Relaxed structures from a DFT study of one Pd atom on free-standing monolayer 1T-HfSe2 with two Se vacancies, one in each face and as close as they can be

They can include metastable forms and reference structures, such as a clean host or a free molecule. Learned potentials proposed many of the starting structures, and made any amorphous part.

A slab (Hf16PdSe30), relaxed in r2SCAN+rVV10:
47
Lattice="15.019 0 0 -7.5095 13.0068 0 0 0 17" pbc="T T F"
Se 0.89 2.703 6.824
Se 10.282 5.939 6.833
Se -0.965 5.954 6.845
Se 2.845 5.966 6.81
Se -2.838 9.198 6.845
Se -4.726 12.43 6.824
Se -0.923 12.492 6.809
Se 4.715 2.725 6.888
Se 8.46 2.699 6.947
Se 12.219 2.686 6.935
Se 6.565 5.981 6.947
Se 0.943 9.218 6.868
Se 8.433 9.243 6.935
Se 4.698 9.288 6.994
Se 2.881 12.436 6.994
Hf 2.785 1.611 8.341
Hf 0.975 4.934 8.365
Hf 12.146 4.932 8.413
Hf -0.955 8.122 8.357
Hf 2.765 8.058 8.434
Hf 10.341 8.057 8.412
Hf -2.751 11.387 8.364
Hf 0.849 11.377 8.433
Hf 6.557 1.633 8.482
Hf 10.313 1.629 8.501
Hf -0.901 1.901 8.547
Hf 4.692 4.866 8.482
Hf 8.436 4.873 8.529
Hf 6.565 8.122 8.501
Hf -6.316 11.281 8.547
Hf 4.38 11.203 8.732
Pd 0.895 0.519 9.909
Se 12.357 0.503 9.926
Se 6.612 10.454 9.926
Se 4.615 0.52 9.96
Se 8.427 0.527 10.034
Se 2.756 3.74 9.961
Se 10.336 3.795 10.036
Se 0.894 7.024 9.969
Se 4.668 7.039 10.034
Se -2.805 7.055 9.99
Se 8.453 7.057 10.036
Se -0.982 10.273 9.968
Se 6.544 3.781 10.072
Se -0.923 3.885 10.069
Se -4.609 10.269 10.069
Se 2.634 10.195 10.191

A slab (Hf16PdSe30), relaxed in r2SCAN+rVV10:
47
Lattice="15.019 0 0 -7.5095 13.0068 0 0 0 17" pbc="T T F"
Se 4.748 2.744 6.811
Se 10.271 5.933 6.843
Se -0.958 5.963 6.843
Se -2.826 9.199 6.843
Se 0.876 2.666 6.869
Se 8.436 2.698 6.929
Se 12.093 2.726 6.86
Se 2.84 5.992 6.863
Se 6.553 5.961 6.929
Se 8.405 9.114 6.86
Se 0.973 9.236 6.869
Se -4.765 12.437 6.869
Se -0.902 12.474 6.863
Se 4.734 9.361 7.053
Se 2.962 12.429 7.053
Hf 2.954 1.708 8.23
Hf -1.047 1.94 8.415
Hf 0.946 4.946 8.385
Hf 12.139 4.965 8.43
Hf 10.367 8.034 8.429
Hf -0.941 8.131 8.377
Hf -6.355 11.133 8.414
Hf -2.755 11.356 8.385
Hf 6.618 1.622 8.489
Hf 10.298 1.645 8.527
Hf 4.712 4.924 8.489
Hf 8.435 4.872 8.516
Hf 2.799 8.119 8.453
Hf 6.572 8.1 8.527
Hf 0.919 11.375 8.454
Hf 4.569 11.312 8.832
Pd 6.959 12.69 9.538
Se 4.581 0.543 9.923
Se 2.759 3.7 9.924
Se 6.548 3.783 10.044
Se 10.33 3.839 10.042
Se -0.932 3.874 10.033
Se 0.923 7.037 9.985
Se 8.488 7.03 10.042
Se -2.778 7.07 10.023
Se -4.623 10.267 10.032
Se -0.956 10.291 9.985
Se 8.396 0.528 10.07
Se 12.148 0.67 10.143
Se 4.653 7.011 10.07
Se 6.652 10.188 10.144
Se 2.714 10.241 10.189

A slab (Hf16Se30), relaxed in r2SCAN+rVV10:
46
Lattice="15.019 0 0 -7.5095 13.0068 0 0 0 17" pbc="T T F"
Se 4.805 2.758 6.83
Se 0.872 2.589 6.927
Se -0.986 5.91 6.892
Se 2.839 5.935 6.892
Se 10.275 5.916 6.94
Se -2.87 9.175 6.892
Se 0.927 9.191 6.894
Se -4.818 12.444 6.927
Se -0.936 12.474 6.892
Se 12.185 2.637 6.958
Se 8.476 2.694 7
Se 6.585 5.97 7.001
Se 8.39 9.21 6.958
Se 4.705 9.273 7.041
Se 2.887 12.421 7.041
Hf 2.996 1.714 8.231
Hf 0.934 4.864 8.41
Hf -0.961 8.101 8.407
Hf -2.817 11.36 8.41
Hf 6.619 1.616 8.535
Hf 13.997 1.72 8.501
Hf 4.723 4.901 8.535
Hf 12.156 4.904 8.504
Hf 2.762 8.055 8.467
Hf 10.339 8.051 8.504
Hf 8.502 11.238 8.501
Hf 0.861 11.347 8.467
Hf 10.297 1.6 8.592
Hf 8.437 4.855 8.597
Hf 6.548 8.094 8.592
Hf 4.486 11.245 8.763
Se 4.585 0.533 9.956
Se -0.914 3.746 10.044
Se 2.768 3.68 9.956
Se 0.894 6.986 10.002
Se -4.709 10.318 10.045
Se -0.999 10.264 10.003
Se 8.414 0.482 10.11
Se 12.288 0.511 10.072
Se 6.546 3.764 10.116
Se 10.347 3.779 10.113
Se -2.801 7.038 10.068
Se 4.638 7.021 10.11
Se 8.46 7.047 10.114
Se 6.601 10.363 10.072
Se 2.676 10.2 10.17
